Relaxed structures from a DFT study of Ru on Hf's site at the coherent twin boundary through the cations on (111) in HfN (Fm-3m)

They can include metastable forms and reference structures, such as a clean host or a free molecule. Learned potentials proposed many of the starting structures, and made any amorphous part.

A guest at one site (Hf125N126Ru, net moment 2.4 μB), relaxed in r2SCAN:
252
Lattice="9.6 0 0 -4.8 8.3139 0 0 0 36.7369" pbc="T T T"
Hf 1.6 0.924 1.232
Hf 4.797 0.93 1.246
Hf 8.003 0.93 1.246
Hf -0.004 3.689 1.246
Hf 3.204 3.689 1.246
Hf 6.4 3.695 1.242
Hf -1.607 6.466 1.246
Hf 1.6 6.466 1.228
Hf 4.807 6.466 1.246
N 6.4 1.841 2.538
N -1.594 4.622 2.538
N 1.6 4.618 2.533
N 4.794 4.622 2.538
N -0.001 7.391 2.533
N 3.201 7.391 2.533
N 0.002 1.846 2.551
N 3.198 1.846 2.551
N -3.2 7.393 2.551
Hf 4.816 2.781 3.849
Hf 7.984 2.781 3.849
Hf 6.4 5.524 3.849
Hf 0.005 0.003 3.855
Hf 3.195 0.003 3.855
Hf 1.6 2.766 3.855
Hf 0.006 5.546 3.851
Hf 3.194 5.546 3.851
Hf 1.6 8.307 3.851
N 1.6 6.466 5.132
N 1.6 0.924 5.191
N 4.785 0.935 5.178
N 8.015 0.935 5.178
N -0.002 3.676 5.178
N 3.202 3.676 5.178
N 6.4 3.695 5.189
N -1.618 6.474 5.178
N 4.818 6.474 5.178
Hf 1.6 4.661 6.43
Hf 0.037 7.369 6.43
Hf 3.163 7.369 6.43
Hf 0.016 1.838 6.498
Hf 3.184 1.838 6.498
Hf 6.4 1.848 6.463
Hf -1.6 4.619 6.463
Hf 4.8 4.619 6.463
Hf -3.2 7.409 6.498
N 6.4 0.005 7.734
N -1.575 2.757 7.746
N 4.775 2.757 7.746
N 1.6 2.86 7.695
N -0.004 5.54 7.734
N 3.204 5.54 7.734
N -3.2 5.572 7.746
N -1.523 8.27 7.695
N 4.724 8.27 7.695
Ru 1.6 0.924 9.121
Hf 4.789 0.893 9.121
Hf 8.011 0.893 9.121
Hf 0.032 3.701 9.121
Hf 3.168 3.701 9.121
Hf 6.4 3.695 9.121
Hf -1.578 6.491 9.121
Hf 1.6 6.466 9.121
Hf 4.778 6.491 9.121
N 6.4 0.005 10.508
N -1.575 2.757 10.496
N 4.775 2.757 10.496
N 1.6 2.86 10.547
N -0.004 5.54 10.508
N 3.204 5.54 10.508
N -3.2 5.572 10.496
N -1.523 8.27 10.547
N 4.724 8.27 10.547
Hf 0.016 1.838 11.745
Hf 3.184 1.838 11.745
Hf -3.2 7.409 11.745
Hf 6.4 1.848 11.779
Hf -1.6 4.619 11.779
Hf 4.8 4.619 11.779
Hf 1.6 4.661 11.812
Hf 0.037 7.369 11.812
Hf 3.163 7.369 11.812
N 1.6 0.924 13.052
N 4.785 0.935 13.064
N 8.015 0.935 13.064
N -0.002 3.676 13.064
N 3.202 3.676 13.064
N 6.4 3.695 13.053
N -1.618 6.474 13.064
N 1.6 6.466 13.11
N 4.818 6.474 13.064
Hf 0.005 0.003 14.388
Hf 3.195 0.003 14.388
Hf 1.6 2.766 14.388
Hf 4.816 2.781 14.393
Hf 7.984 2.781 14.393
Hf 0.006 5.546 14.392
Hf 3.194 5.546 14.392
Hf 6.4 5.524 14.393
Hf 1.6 8.307 14.392
N 0.002 1.846 15.692
N 3.198 1.846 15.692
N 6.4 1.841 15.704
N -1.594 4.622 15.704
N 1.6 4.618 15.709
N 4.794 4.622 15.704
N -3.2 7.393 15.692
N -0.001 7.391 15.709
N 3.201 7.391 15.709
Hf 1.6 0.924 17.011
Hf 4.797 0.93 16.996
Hf 8.003 0.93 16.996
Hf -0.004 3.689 16.996
Hf 3.204 3.689 16.996
Hf 6.4 3.695 17
Hf -1.607 6.466 16.996
Hf 1.6 6.466 17.014
Hf 4.807 6.466 16.996
N 6.4 0.001 18.303
N 1.6 2.777 18.305
N 4.803 2.773 18.312
N 7.997 2.773 18.312
N -0.001 5.542 18.303
N 3.201 5.542 18.303
N 6.4 5.539 18.312
N -1.595 8.311 18.305
N 4.795 8.311 18.305
Hf 0.002 1.846 19.612
Hf 3.198 1.846 19.612
Hf 6.4 1.842 19.615
Hf -1.595 4.622 19.615
Hf 1.6 4.619 19.618
Hf 4.795 4.622 19.615
Hf -3.2 7.393 19.612
Hf 0 7.39 19.618
Hf 3.2 7.39 19.618
N 1.6 0.924 20.919
N 4.797 0.926 20.913
N 8.003 0.926 20.913
N -0.001 3.691 20.913
N 3.201 3.691 20.913
N 6.4 3.695 20.908
N -1.604 6.467 20.913
N 1.6 6.466 20.914
N 4.804 6.467 20.913
Hf 6.4 0 22.218
Hf 1.6 2.777 22.217
Hf 4.802 2.772 22.219
Hf 7.998 2.772 22.219
Hf 0 5.542 22.218
Hf 3.2 5.542 22.218
Hf 6.4 5.541 22.219
Hf -1.595 8.311 22.217
Hf 4.795 8.311 22.217
N 0.002 1.846 23.546
N 3.198 1.846 23.546
N 6.4 1.844 23.548
N -1.597 4.62 23.548
N 4.797 4.62 23.548
N -3.2 7.392 23.546
N 1.6 4.617 23.55
N -0.002 7.391 23.55
N 3.202 7.391 23.55
Hf 1.6 0.924 24.84
Hf 4.801 0.925 24.841
Hf 7.999 0.925 24.841
Hf -0.001 3.695 24.841
Hf 3.201 3.695 24.841
Hf 6.4 3.695 24.833
Hf -1.6 6.465 24.841
Hf 1.6 6.466 24.834
Hf 4.8 6.465 24.841
N 3.201 0 26.099
N 6.4 0 26.1
N 9.599 0 26.099
N -1.601 2.772 26.1
N 1.6 2.772 26.099
N 4.801 2.772 26.1
N -3.2 5.542 26.1
N 0 5.542 26.1
N 3.2 5.542 26.1
Hf 0 1.848 27.49
Hf 3.2 1.848 27.49
Hf 6.4 1.848 27.49
Hf -1.6 4.619 27.49
Hf 1.6 4.62 27.49
Hf 4.8 4.619 27.49
Hf -3.2 7.39 27.49
Hf 0.001 7.389 27.49
Hf 3.199 7.389 27.49
N 3.201 0 28.88
N 6.4 0 28.88
N 9.599 0 28.88
N -1.601 2.772 28.879
N 1.6 2.772 28.88
N 4.801 2.772 28.879
N -3.2 5.542 28.879
N 0 5.542 28.88
N 3.2 5.542 28.88
Hf 1.6 0.924 30.139
Hf 4.801 0.925 30.138
Hf 7.999 0.925 30.138
Hf -0.001 3.695 30.138
Hf 3.201 3.695 30.138
Hf 6.4 3.695 30.146
Hf -1.6 6.465 30.138
Hf 1.6 6.466 30.145
Hf 4.8 6.465 30.138
N 0.002 1.846 31.433
N 3.198 1.846 31.433
N 6.4 1.844 31.431
N -1.597 4.62 31.431
N 1.6 4.617 31.429
N 4.797 4.62 31.431
N -3.2 7.392 31.433
N -0.002 7.391 31.429
N 3.202 7.391 31.429
Hf 6.4 0 32.761
Hf 1.6 2.777 32.762
Hf 4.802 2.772 32.76
Hf 7.998 2.772 32.76
Hf 0 5.542 32.761
Hf 3.2 5.542 32.761
Hf 6.4 5.541 32.76
Hf -1.595 8.311 32.762
Hf 4.795 8.311 32.762
N 1.6 0.924 34.06
N 4.797 0.926 34.067
N 8.003 0.926 34.067
N -0.001 3.691 34.067
N 3.201 3.691 34.067
N 6.4 3.695 34.072
N -1.604 6.467 34.067
N 1.6 6.466 34.065
N 4.804 6.467 34.067
Hf 0.002 1.846 35.367
Hf 3.198 1.846 35.367
Hf 6.4 1.842 35.364
Hf -1.595 4.622 35.364
Hf 1.6 4.619 35.362
Hf 4.795 4.622 35.364
Hf -3.2 7.393 35.367
Hf 0 7.39 35.362
Hf 3.2 7.39 35.362
N 6.4 0.001 36.676
N 1.6 2.777 36.674
N 4.803 2.773 36.667
N 7.997 2.773 36.667
N -0.001 5.542 36.676
N 3.201 5.542 36.676
N 6.4 5.539 36.667
N -1.595 8.311 36.674
N 4.795 8.311 36.674

A guest at one site (Hf125N126Ru), relaxed in r2SCAN:
252
Lattice="9.6 0 0 -4.8 8.3139 0 0 0 36.7369" pbc="T T T"
Hf -0.019 3.706 1.245
Hf 6.419 3.706 1.245
Hf -1.6 6.445 1.245
Hf 1.607 0.928 1.255
Hf 4.793 0.928 1.255
Hf 8 0.929 1.265
Hf 3.2 3.687 1.255
Hf 1.595 6.464 1.265
Hf 4.805 6.464 1.265
N 3.2 7.39 2.5
N 3.2 1.848 2.576
N 0.026 1.854 2.565
N 6.374 1.854 2.565
N -1.6 4.619 2.574
N 1.608 4.593 2.565
N 4.792 4.593 2.565
N -3.182 7.41 2.565
N -0.018 7.41 2.565
Hf 8 2.762 3.85
Hf 0.008 5.547 3.85
Hf 6.392 5.547 3.85
Hf 3.2 5.608 3.822
Hf 1.656 8.281 3.822
Hf 4.744 8.281 3.822
Hf 3.2 0.01 3.88
Hf 1.608 2.766 3.88
Hf 4.792 2.766 3.88
N 1.553 0.897 5.148
N 4.847 0.897 5.148
N 3.2 3.749 5.148
N 8 0.952 5.196
N 0.009 3.69 5.191
N 6.391 3.69 5.191
N -1.6 6.477 5.191
N 1.576 6.452 5.196
N 4.824 6.452 5.196
Ru 3.2 1.848 6.305
Hf 3.2 7.39 6.441
Hf 0.031 1.845 6.496
Hf 6.369 1.845 6.496
Hf -1.6 4.619 6.479
Hf 1.617 4.594 6.496
Hf 4.783 4.594 6.496
Hf -3.187 7.418 6.496
Hf -0.013 7.418 6.496
N 0.001 0 7.729
N 6.399 0 7.729
N 3.2 0.057 7.706
N 1.65 2.743 7.706
N 4.75 2.743 7.706
N 8 2.762 7.722
N 0.008 5.547 7.722
N 3.2 5.542 7.729
N 6.392 5.547 7.722
Hf 1.615 0.932 9.108
Hf 4.785 0.932 9.108
Hf 8 0.918 9.11
Hf -0.022 3.708 9.131
Hf 3.2 3.678 9.108
Hf 6.422 3.708 9.131
Hf -1.6 6.441 9.131
Hf 1.605 6.469 9.11
Hf 4.795 6.469 9.11
N 0.001 0.001 10.51
N 6.399 0.001 10.51
N -1.6 2.775 10.507
N 1.589 2.778 10.498
N 4.811 2.778 10.498
N -3.197 5.541 10.507
N -0.003 5.541 10.507
N 3.2 5.541 10.51
N -1.6 8.301 10.498
Hf 0 1.847 11.757
Hf 3.2 1.848 11.751
Hf 6.4 1.847 11.757
Hf -1.6 4.619 11.801
Hf 1.601 4.619 11.757
Hf 4.799 4.619 11.757
Hf -3.201 7.39 11.757
Hf 0.001 7.39 11.757
Hf 3.2 7.39 11.776
N 1.601 0.925 13.055
N 4.799 0.925 13.055
N 8 0.926 13.057
N 0.007 3.691 13.058
N 3.2 3.694 13.055
N 6.393 3.691 13.058
N -1.6 6.474 13.058
N 1.598 6.465 13.057
N 4.802 6.465 13.057
Hf 0.001 0.001 14.39
Hf 6.399 0.001 14.39
Hf 1.594 2.775 14.388
Hf 4.806 2.775 14.388
Hf 8 2.767 14.389
Hf 0.004 5.545 14.389
Hf 3.2 5.541 14.39
Hf 6.396 5.545 14.389
Hf -1.6 8.307 14.388
N 0 1.847 15.696
N 3.2 1.848 15.686
N 6.4 1.847 15.696
N -1.6 4.619 15.694
N 1.601 4.619 15.696
N 4.799 4.619 15.696
N -3.2 7.391 15.696
N 0 7.391 15.696
N 3.2 7.39 15.693
Hf 1.602 0.925 16.991
Hf 4.798 0.925 16.991
Hf 8 0.925 16.991
Hf 0.002 3.694 16.994
Hf 3.2 3.693 16.991
Hf 6.398 3.694 16.994
Hf -1.6 6.469 16.994
Hf 1.599 6.466 16.991
Hf 4.801 6.466 16.991
N 3.2 0 18.303
N 6.401 -0.001 18.3
N 9.599 -0.001 18.3
N -1.6 2.772 18.302
N 1.6 2.771 18.303
N 4.8 2.771 18.303
N -3.199 5.542 18.302
N -0.001 5.542 18.302
N 3.2 5.544 18.3
Hf -0.001 1.847 19.612
Hf 3.2 1.848 19.608
Hf 6.401 1.847 19.612
Hf -1.6 4.619 19.611
Hf 1.601 4.62 19.612
Hf 4.799 4.62 19.612
Hf -3.201 7.39 19.612
Hf 0.001 7.39 19.612
Hf 3.2 7.39 19.615
N 1.601 0.924 20.91
N 4.799 0.924 20.91
N 8 0.924 20.911
N 0 3.695 20.908
N 3.2 3.694 20.91
N 6.4 3.695 20.908
N -1.6 6.466 20.908
N 1.599 6.466 20.911
N 4.801 6.466 20.911
Hf 3.2 0.001 22.217
Hf 6.401 0 22.215
Hf 9.599 0 22.215
Hf -1.6 2.774 22.217
Hf 1.601 2.771 22.217
Hf 4.799 2.771 22.217
Hf -3.198 5.541 22.217
Hf -0.002 5.541 22.217
Hf 3.2 5.543 22.215
N 0 1.845 23.546
N 3.2 1.848 23.548
N 6.4 1.845 23.546
N -1.6 4.619 23.547
N 1.602 4.62 23.546
N 4.798 4.62 23.546
N -3.202 7.391 23.546
N 0.002 7.391 23.546
N 3.2 7.39 23.548
Hf 1.601 0.924 24.839
Hf 4.799 0.924 24.839
Hf 8 0.924 24.839
Hf -0.002 3.696 24.835
Hf 3.2 3.694 24.839
Hf 6.402 3.696 24.835
Hf -1.6 6.465 24.835
Hf 1.599 6.466 24.839
Hf 4.801 6.466 24.839
N 0 0 26.1
N 3.2 0 26.102
N 6.4 0 26.1
N -1.6 2.772 26.103
N 1.6 2.771 26.102
N 4.8 2.771 26.102
N -3.199 5.542 26.103
N -0.001 5.542 26.103
N 3.2 5.543 26.1
Hf 0 1.847 27.492
Hf 3.2 1.848 27.494
Hf 6.4 1.847 27.492
Hf -1.6 4.619 27.494
Hf 1.6 4.619 27.492
Hf 4.8 4.619 27.492
Hf -3.2 7.39 27.492
Hf 0 7.39 27.492
Hf 3.2 7.39 27.493
N 3.2 0.001 28.887
N 1.601 2.771 28.887
N 4.799 2.771 28.887
N 8 2.768 28.885
N 0.002 5.544 28.885
N 3.2 5.545 28.882
N 6.398 5.544 28.885
N 1.602 8.313 28.882
N 4.798 8.313 28.882
Hf 1.594 0.92 30.14
Hf 4.806 0.92 30.14
Hf 8 0.924 30.146
Hf -0.001 3.696 30.137
Hf 3.2 3.702 30.14
Hf 6.401 3.696 30.137
Hf -1.6 6.465 30.137
Hf 1.6 6.466 30.146
Hf 4.8 6.466 30.146
N 3.2 1.848 31.433
N 0.007 1.852 31.436
N 6.393 1.852 31.436
N -1.6 4.619 31.442
N 1.6 4.61 31.436
N 4.8 4.61 31.436
N -3.192 7.394 31.436
N -0.008 7.394 31.436
N 3.2 7.39 31.432
Hf 3.2 0 32.776
Hf 1.6 2.771 32.776
Hf 4.8 2.771 32.776
Hf 8 2.76 32.769
Hf 0.01 5.548 32.769
Hf 3.2 5.549 32.769
Hf 6.39 5.548 32.769
Hf 1.605 8.311 32.769
Hf 4.795 8.311 32.769
N 1.596 0.922 34.069
N 4.804 0.922 34.069
N 8 0.931 34.082
N -0.009 3.7 34.068
N 3.2 3.699 34.069
N 6.409 3.7 34.068
N -1.6 6.456 34.068
N 1.594 6.463 34.082
N 4.806 6.463 34.082
Hf 3.2 7.39 35.344
Hf 3.2 1.848 35.371
Hf 0.009 1.853 35.371
Hf 6.392 1.853 35.371
Hf -1.6 4.619 35.382
Hf 1.599 4.609 35.371
Hf 4.801 4.609 35.371
Hf -3.191 7.395 35.371
Hf -0.009 7.395 35.371
N 1.597 2.773 36.69
N 4.803 2.773 36.69
N 8 2.755 36.672
N 0.014 5.551 36.672
N 3.2 5.551 36.677
N 6.386 5.551 36.672
N -1.6 8.31 36.69
N 1.607 8.31 36.677
N 4.793 8.31 36.677

A guest at one site (Hf125N126Ru), relaxed in r2SCAN:
252
Lattice="9.6 0 0 -4.8 8.3139 0 0 0 36.7369" pbc="T T T"
Hf 0 3.739 1.233
Hf -1.562 6.444 1.233
Hf 1.562 6.444 1.233
Hf 1.59 0.918 1.262
Hf 4.8 0.934 1.262
Hf 8.01 0.918 1.262
Hf 3.209 3.69 1.262
Hf 6.391 3.69 1.262
Hf 4.8 6.478 1.262
N -1.604 4.617 2.547
N 1.604 4.617 2.547
N 0 7.394 2.547
N 0 1.824 2.562
N 3.19 1.841 2.552
N 6.41 1.841 2.552
N 4.8 4.631 2.552
N -3.22 7.402 2.562
N 3.22 7.402 2.562
Hf 3.193 -0.001 3.836
Hf 6.407 -0.001 3.836
Hf -1.596 2.765 3.836
Hf 1.596 2.765 3.836
Hf -3.203 5.549 3.836
Hf 3.203 5.549 3.836
Hf 4.8 2.771 3.855
Hf 0 5.543 3.851
Ru 0 0 3.961
N 1.624 0.937 5.17
N 4.8 0.923 5.176
N 7.976 0.937 5.17
N 0 3.677 5.167
N 3.199 3.695 5.176
N 6.401 3.695 5.176
N 4.8 6.439 5.17
N -1.616 6.476 5.167
N 1.616 6.476 5.167
Hf 0 1.841 6.448
Hf -3.206 7.393 6.448
Hf 3.206 7.393 6.448
Hf 3.225 1.862 6.502
Hf 6.375 1.862 6.502
Hf -1.597 4.621 6.456
Hf 1.597 4.621 6.456
Hf 4.8 4.59 6.502
Hf 0 7.386 6.456
N 0 0 7.703
N -1.591 2.763 7.709
N 1.591 2.763 7.709
N 4.8 2.771 7.739
N 0 5.543 7.721
N -3.202 5.555 7.709
N 3.202 5.555 7.709
N -1.612 8.31 7.709
N 1.612 8.31 7.709
Hf 1.597 0.922 9.106
Hf 4.8 0.917 9.111
Hf 8.003 0.922 9.106
Hf 0 3.696 9.108
Hf 3.194 3.699 9.111
Hf 6.406 3.699 9.111
Hf -1.599 6.466 9.108
Hf 1.599 6.466 9.108
Hf 4.8 6.47 9.106
N 0 0 10.499
N 3.199 0.003 10.498
N 6.401 0.003 10.498
N 1.602 2.769 10.498
N 4.8 2.771 10.502
N 7.998 2.769 10.498
N 0 5.543 10.5
N 3.203 5.542 10.498
N 6.397 5.542 10.498
Hf 0 1.849 11.764
Hf 3.201 1.848 11.771
Hf 6.399 1.848 11.771
Hf -1.599 4.619 11.769
Hf 1.599 4.619 11.769
Hf 4.8 4.618 11.771
Hf -3.198 7.389 11.764
Hf 0 7.389 11.769
Hf 3.198 7.389 11.764
N 1.598 0.922 13.056
N 4.8 0.922 13.057
N 8.002 0.922 13.056
N 0 3.693 13.057
N 3.199 3.696 13.057
N 6.401 3.696 13.057
N -1.602 6.467 13.057
N 1.602 6.467 13.057
N 4.8 6.469 13.056
Hf 0 0 14.388
Hf 3.201 0.001 14.386
Hf 6.399 0.001 14.386
Hf -1.601 2.772 14.386
Hf 1.601 2.772 14.386
Hf 4.8 2.771 14.386
Hf -3.2 5.541 14.386
Hf 0 5.543 14.386
Hf 3.2 5.541 14.386
N 0 1.849 15.693
N 3.2 1.848 15.695
N 6.4 1.848 15.695
N -1.599 4.619 15.695
N 1.599 4.619 15.695
N 4.8 4.619 15.695
N -3.199 7.39 15.693
N 0 7.389 15.695
N 3.199 7.39 15.693
Hf 1.599 0.923 16.993
Hf 4.8 0.924 16.992
Hf 8.001 0.923 16.993
Hf 0 3.694 16.993
Hf 3.2 3.695 16.992
Hf 6.4 3.695 16.992
Hf -1.601 6.467 16.993
Hf 1.601 6.467 16.993
Hf 4.8 6.468 16.993
N 0 0 18.304
N 3.201 0.001 18.303
N 6.399 0.001 18.303
N 1.601 2.772 18.303
N 4.8 2.771 18.304
N 7.999 2.772 18.303
N 0 5.543 18.3
N 3.2 5.541 18.303
N 6.4 5.541 18.303
Hf 0 1.848 19.612
Hf 3.199 1.847 19.613
Hf 6.401 1.847 19.613
Hf -1.598 4.62 19.613
Hf 1.598 4.62 19.613
Hf 4.8 4.62 19.613
Hf -3.199 7.39 19.612
Hf 0 7.388 19.613
Hf 3.199 7.39 19.612
N 1.599 0.923 20.91
N 4.8 0.924 20.908
N 8.001 0.923 20.91
N 0 3.694 20.911
N 3.2 3.695 20.908
N 6.4 3.695 20.908
N -1.601 6.467 20.911
N 1.601 6.467 20.911
N 4.8 6.467 20.91
Hf 0 0 22.218
Hf 3.201 0.001 22.218
Hf 6.399 0.001 22.218
Hf 1.602 2.771 22.218
Hf 4.8 2.771 22.219
Hf 7.998 2.771 22.218
Hf 0 5.543 22.216
Hf 3.201 5.541 22.218
Hf 6.399 5.541 22.218
N 0 1.848 23.548
N 3.198 1.847 23.549
N 6.402 1.847 23.549
N -1.599 4.619 23.549
N 1.599 4.619 23.549
N 4.8 4.621 23.549
N -3.2 7.39 23.548
N 0 7.389 23.549
N 3.2 7.39 23.548
Hf 1.6 0.924 24.841
Hf 4.8 0.925 24.838
Hf 8 0.924 24.841
Hf 0 3.695 24.84
Hf 3.201 3.694 24.838
Hf 6.399 3.694 24.838
Hf -1.6 6.466 24.84
Hf 1.6 6.466 24.84
Hf 4.8 6.466 24.841
N 0 0 26.101
N 3.2 0 26.102
N 6.4 0 26.102
N -1.6 2.772 26.102
N 1.6 2.772 26.102
N 4.8 2.771 26.105
N -3.2 5.542 26.102
N 0 5.543 26.104
N 3.2 5.542 26.102
Hf 0 1.848 27.494
Hf 3.2 1.847 27.493
Hf 6.4 1.847 27.493
Hf -1.6 4.619 27.495
Hf 1.6 4.619 27.495
Hf 4.8 4.619 27.493
Hf -3.2 7.39 27.494
Hf 0 7.391 27.495
Hf 3.2 7.39 27.494
N 0 0 28.887
N 3.199 0 28.885
N 6.401 0 28.885
N -1.6 2.771 28.885
N 1.6 2.771 28.885
N 4.8 2.771 28.888
N -3.2 5.543 28.885
N 0 5.543 28.888
N 3.2 5.543 28.885
Hf 1.602 0.925 30.142
Hf 4.8 0.922 30.145
Hf 7.998 0.925 30.142
Hf 0 3.697 30.146
Hf 3.198 3.696 30.145
Hf 6.402 3.696 30.145
Hf -1.598 6.465 30.146
Hf 1.598 6.465 30.146
Hf 4.8 6.463 30.142
N 0 1.845 31.437
N 3.199 1.847 31.439
N 6.401 1.847 31.439
N -1.606 4.615 31.437
N 1.606 4.615 31.437
N 4.8 4.619 31.439
N -3.202 7.391 31.437
N 0 7.397 31.437
N 3.202 7.391 31.437
Hf 0 0 32.778
Hf -1.597 2.774 32.773
Hf 1.597 2.774 32.773
Hf 4.8 2.771 32.77
Hf -3.196 5.543 32.773
Hf 0 5.543 32.756
Hf 3.196 5.543 32.773
Hf -1.599 8.31 32.773
Hf 1.599 8.31 32.773
N 1.605 0.927 34.072
N 4.8 0.926 34.073
N 7.995 0.927 34.072
N 0 3.693 34.079
N 3.202 3.694 34.073
N 6.398 3.694 34.073
N -1.602 6.467 34.079
N 1.602 6.467 34.079
N 4.8 6.461 34.072
Hf 0 1.837 35.375
Hf 3.197 1.846 35.376
Hf 6.403 1.846 35.376
Hf -1.603 4.617 35.372
Hf 1.603 4.617 35.372
Hf 4.8 4.622 35.376
Hf -3.209 7.396 35.375
Hf 0 7.393 35.372
Hf 3.209 7.396 35.375
N 0 5.543 36.649
N 0 0 36.69
N -1.594 2.77 36.691
N 1.594 2.77 36.691
N 4.8 2.771 36.673
N -3.198 5.549 36.691
N 3.198 5.549 36.691
N -1.604 8.309 36.691
N 1.604 8.309 36.691
